Relaxed structures from a DFT study of TiBr4 adsorbed on Si-terminated TiSi(210) (axes b < c < a)

They can include metastable forms and reference structures, such as a clean host or a free molecule. Learned potentials proposed many of the starting structures, and made any amorphous part.

A slab (Br4Si32Ti33), relaxed in rev-vdW-DF2 with the first 36 atoms held:
69
Lattice="10.9641 0 0 -4.5495 8.8918 0 0 0 25" pbc="T T F"
Si -0.157 1.901 6
Si 4.657 3.206 6
Si -2.432 6.347 6
Si 2.382 7.652 6
Ti 2.087 3.151 6.142
Ti 6.984 4.295 6.142
Ti -0.188 7.597 6.142
Ti 4.709 8.741 6.142
Ti 1.447 0.019 6.636
Ti 6.344 1.162 6.636
Ti -0.828 4.465 6.636
Ti 4.069 5.608 6.636
Si 3.774 1.107 6.778
Si 8.588 2.413 6.778
Si 1.499 5.553 6.778
Si 6.313 6.859 6.778
Si 8.401 0.67 8.426
Si 2.251 1.975 8.426
Si 6.126 5.116 8.426
Si -0.024 6.421 8.426
Ti -0.319 1.92 8.568
Ti 4.578 3.064 8.568
Ti -2.594 6.366 8.568
Ti 2.303 7.51 8.568
Ti 7.73 3.234 9.062
Ti 1.663 4.377 9.062
Ti 5.455 7.68 9.062
Ti -0.612 8.823 9.062
Si 6.182 1.181 9.204
Si -0.907 4.322 9.204
Si 3.907 5.627 9.204
Si -3.182 8.768 9.204
Si -0.155 0.744 10.852
Si 3.72 3.885 10.852
Si -2.43 5.19 10.852
Si 1.445 8.331 10.852
Ti 8.235 0.673 11.014
Ti 2.171 1.825 11.018
Ti 5.955 5.149 11.026
Ti -0.11 6.271 11.035
Ti 5.34 2.005 11.461
Ti -0.723 3.136 11.478
Ti 3.044 6.455 11.487
Ti -3.024 7.595 11.484
Si 7.663 3.105 11.644
Si 1.524 4.364 11.623
Si -0.763 8.8 11.619
Si 5.346 7.577 11.659
Ti -0.223 0.646 13.337
Si 6.137 3.936 13.315
Ti 1.298 8.342 13.336
Si 1.296 2.723 13.461
Ti 3.571 3.925 13.476
Ti -2.534 5.049 13.526
Si -1 7.182 13.489
Si 3.879 8.383 13.493
Ti 2.902 0.813 13.773
Ti 0.621 5.262 13.77
Ti 7.798 1.919 13.922
Ti 5.548 6.334 13.884
Si 5.214 1.812 14.037
Si -0.914 3.11 14.117
Si 2.866 6.33 14.135
Si -3.236 7.68 14.117
Ti 6.295 4.009 15.777
Br 3.837 3.289 16.292
Br -2.399 5.163 16.255
Br 5.408 6.325 16.446
Br 7.529 1.888 16.515

A slab (Br4Si32Ti33), relaxed in rev-vdW-DF2 with the first 36 atoms held:
69
Lattice="10.9641 0 0 -4.5495 8.8918 0 0 0 25" pbc="T T F"
Si -0.157 1.901 6
Si 4.657 3.206 6
Si -2.432 6.347 6
Si 2.382 7.652 6
Ti 2.087 3.151 6.142
Ti 6.984 4.295 6.142
Ti -0.188 7.597 6.142
Ti 4.709 8.741 6.142
Ti 1.447 0.019 6.636
Ti 6.344 1.162 6.636
Ti -0.828 4.465 6.636
Ti 4.069 5.608 6.636
Si 3.774 1.107 6.778
Si 8.588 2.413 6.778
Si 1.499 5.553 6.778
Si 6.313 6.859 6.778
Si 8.401 0.67 8.426
Si 2.251 1.975 8.426
Si 6.126 5.116 8.426
Si -0.024 6.421 8.426
Ti -0.319 1.92 8.568
Ti 4.578 3.064 8.568
Ti -2.594 6.366 8.568
Ti 2.303 7.51 8.568
Ti 7.73 3.234 9.062
Ti 1.663 4.377 9.062
Ti 5.455 7.68 9.062
Ti -0.612 8.823 9.062
Si 6.182 1.181 9.204
Si -0.907 4.322 9.204
Si 3.907 5.627 9.204
Si -3.182 8.768 9.204
Si -0.155 0.744 10.852
Si 3.72 3.885 10.852
Si -2.43 5.19 10.852
Si 1.445 8.331 10.852
Ti 8.241 0.676 11.02
Ti 2.179 1.821 11.005
Ti 5.952 5.139 11.037
Ti -0.101 6.277 11.039
Ti 5.338 2.034 11.421
Ti -0.729 3.147 11.5
Ti 3.05 6.479 11.487
Ti -3.007 7.591 11.513
Si 1.528 4.367 11.63
Si 7.663 3.107 11.657
Si 5.367 7.568 11.685
Si -0.755 8.807 11.671
Ti -2.467 5.055 13.35
Ti 1.338 8.301 13.323
Ti -0.179 0.607 13.361
Si 1.292 2.659 13.39
Ti 3.536 3.92 13.443
Si 6.143 3.935 13.389
Si -0.945 7.126 13.51
Si 3.925 8.449 13.52
Ti 0.722 5.235 13.838
Si 5.236 1.792 13.883
Ti 2.945 0.774 13.984
Ti 7.807 1.99 14.006
Ti 5.592 6.327 13.981
Si 2.966 6.41 14.115
Si -0.881 3.163 14.181
Si -3.175 7.602 14.177
Ti 5.141 3.24 15.859
Br 2.7 4.069 16.085
Br 3.855 0.934 16.511
Br 5.807 5.649 16.511
Br 7.404 2.251 16.593

A slab (Br4Si32Ti33), relaxed in rev-vdW-DF2 with the first 36 atoms held:
69
Lattice="10.9641 0 0 -4.5495 8.8918 0 0 0 25" pbc="T T F"
Si -0.157 1.901 6
Si 4.657 3.206 6
Si -2.432 6.347 6
Si 2.382 7.652 6
Ti 2.087 3.151 6.142
Ti 6.984 4.295 6.142
Ti -0.188 7.597 6.142
Ti 4.709 8.741 6.142
Ti 1.447 0.019 6.636
Ti 6.344 1.162 6.636
Ti -0.828 4.465 6.636
Ti 4.069 5.608 6.636
Si 3.774 1.107 6.778
Si 8.588 2.413 6.778
Si 1.499 5.553 6.778
Si 6.313 6.859 6.778
Si 8.401 0.67 8.426
Si 2.251 1.975 8.426
Si 6.126 5.116 8.426
Si -0.024 6.421 8.426
Ti -0.319 1.92 8.568
Ti 4.578 3.064 8.568
Ti -2.594 6.366 8.568
Ti 2.303 7.51 8.568
Ti 7.73 3.234 9.062
Ti 1.663 4.377 9.062
Ti 5.455 7.68 9.062
Ti -0.612 8.823 9.062
Si 6.182 1.181 9.204
Si -0.907 4.322 9.204
Si 3.907 5.627 9.204
Si -3.182 8.768 9.204
Si -0.155 0.744 10.852
Si 3.72 3.885 10.852
Si -2.43 5.19 10.852
Si 1.445 8.331 10.852
Ti 8.23 0.694 11.023
Ti 2.167 1.827 11.023
Ti 5.962 5.146 11.027
Ti -0.098 6.273 11.036
Ti 5.327 2.011 11.456
Ti -0.739 3.139 11.502
Ti 3.046 6.446 11.488
Ti -3.023 7.594 11.494
Si 1.52 4.35 11.626
Si 5.342 7.586 11.622
Si 7.641 3.12 11.667
Si -0.761 8.812 11.664
Ti -0.205 0.625 13.347
Ti 3.597 3.938 13.338
Ti -2.475 5.081 13.351
Si 1.318 2.722 13.495
Si 6.204 3.978 13.468
Si -0.997 7.155 13.466
Ti 1.296 8.318 13.469
Si 3.906 8.378 13.488
Ti 0.671 5.278 13.784
Ti 5.579 6.358 13.769
Si 5.209 1.884 13.949
Ti 2.911 0.795 13.956
Ti 7.855 1.915 13.979
Si 3.011 6.26 14.107
Si -3.233 7.583 14.146
Si -0.903 3.204 14.165
Br 1.24 7.747 16.249
Ti 5.304 1.323 16.254
Br 2.829 0.7 16.512
Br 7.86 1.653 16.518
Br 4.92 3.441 17.343

A slab (Br4Si32Ti33), relaxed in rev-vdW-DF2 with the first 36 atoms held:
69
Lattice="10.9641 0 0 -4.5495 8.8918 0 0 0 25" pbc="T T F"
Si -0.157 1.901 6
Si 4.657 3.206 6
Si -2.432 6.347 6
Si 2.382 7.652 6
Ti 2.087 3.151 6.142
Ti 6.984 4.295 6.142
Ti -0.188 7.597 6.142
Ti 4.709 8.741 6.142
Ti 1.447 0.019 6.636
Ti 6.344 1.162 6.636
Ti -0.828 4.465 6.636
Ti 4.069 5.608 6.636
Si 3.774 1.107 6.778
Si 8.588 2.413 6.778
Si 1.499 5.553 6.778
Si 6.313 6.859 6.778
Si 8.401 0.67 8.426
Si 2.251 1.975 8.426
Si 6.126 5.116 8.426
Si -0.024 6.421 8.426
Ti -0.319 1.92 8.568
Ti 4.578 3.064 8.568
Ti -2.594 6.366 8.568
Ti 2.303 7.51 8.568
Ti 7.73 3.234 9.062
Ti 1.663 4.377 9.062
Ti 5.455 7.68 9.062
Ti -0.612 8.823 9.062
Si 6.182 1.181 9.204
Si -0.907 4.322 9.204
Si 3.907 5.627 9.204
Si -3.182 8.768 9.204
Si -0.155 0.744 10.852
Si 3.72 3.885 10.852
Si -2.43 5.19 10.852
Si 1.445 8.331 10.852
Ti 8.243 0.672 11.031
Ti 2.182 1.824 11.005
Ti 5.953 5.131 11.049
Ti -0.11 6.284 11.035
Ti 5.334 2.006 11.493
Ti -0.74 3.152 11.476
Ti 3.054 6.461 11.496
Ti -3.016 7.59 11.507
Si 1.524 4.375 11.595
Si 7.651 3.11 11.653
Si 5.362 7.563 11.685
Si -0.76 8.811 11.658
Si 1.238 2.712 13.317
Ti -2.49 5.085 13.348
Ti 1.329 8.288 13.331
Ti -0.215 0.633 13.355
Ti 3.557 3.863 13.425
Si 6.152 3.901 13.418
Si -0.978 7.179 13.531
Si 3.909 8.366 13.534
Ti 0.649 5.271 13.749
Ti 2.919 0.87 13.875
Ti 7.895 1.943 13.929
Ti 5.591 6.296 13.961
Si 5.311 1.743 14.066
Si 2.923 6.29 14.148
Si -0.884 3.212 14.156
Si -3.201 7.66 14.176
Br 3.022 2.863 15.883
Ti 5.611 3.392 16.059
Br 7.797 2.156 16.485
Br 5.71 5.875 16.502
Br 5.18 2.999 18.433

A slab (Br4Si32Ti33), relaxed in rev-vdW-DF2 with the first 36 atoms held:
69
Lattice="10.9641 0 0 -4.5495 8.8918 0 0 0 25" pbc="T T F"
Si -0.157 1.901 6
Si 4.657 3.206 6
Si -2.432 6.347 6
Si 2.382 7.652 6
Ti 2.087 3.151 6.142
Ti 6.984 4.295 6.142
Ti -0.188 7.597 6.142
Ti 4.709 8.741 6.142
Ti 1.447 0.019 6.636
Ti 6.344 1.162 6.636
Ti -0.828 4.465 6.636
Ti 4.069 5.608 6.636
Si 3.774 1.107 6.778
Si 8.588 2.413 6.778
Si 1.499 5.553 6.778
Si 6.313 6.859 6.778
Si 8.401 0.67 8.426
Si 2.251 1.975 8.426
Si 6.126 5.116 8.426
Si -0.024 6.421 8.426
Ti -0.319 1.92 8.568
Ti 4.578 3.064 8.568
Ti -2.594 6.366 8.568
Ti 2.303 7.51 8.568
Ti 7.73 3.234 9.062
Ti 1.663 4.377 9.062
Ti 5.455 7.68 9.062
Ti -0.612 8.823 9.062
Si 6.182 1.181 9.204
Si -0.907 4.322 9.204
Si 3.907 5.627 9.204
Si -3.182 8.768 9.204
Si -0.155 0.744 10.852
Si 3.72 3.885 10.852
Si -2.43 5.19 10.852
Si 1.445 8.331 10.852
Ti 8.236 0.7 11.027
Ti 2.176 1.827 11.036
Ti 5.955 5.14 11.023
Ti -0.108 6.273 11.022
Ti 5.321 2 11.487
Ti -0.748 3.148 11.494
Ti 3.052 6.457 11.457
Ti -3.014 7.585 11.502
Si 7.617 3.14 11.622
Si -0.755 8.796 11.625
Si 1.514 4.366 11.664
Si 5.366 7.567 11.667
Ti -2.48 5.071 13.347
Ti 1.321 8.385 13.339
Ti -0.2 0.635 13.351
Si 1.277 2.709 13.466
Ti 3.57 3.872 13.47
Si 6.18 3.933 13.488
Si -0.957 7.168 13.494
Si 3.928 8.424 13.468
Ti 2.945 0.832 13.783
Ti 7.853 1.912 13.769
Si 2.934 6.329 13.95
Ti 0.635 5.241 13.955
Ti 5.579 6.362 13.979
Si 5.285 1.815 14.107
Si -0.959 3.137 14.146
Si -3.178 7.649 14.166
Br 3.516 3.303 16.25
Ti 3.027 5.768 16.255
Br 0.552 5.142 16.511
Br 5.583 6.104 16.519
Br 2.639 7.878 17.355
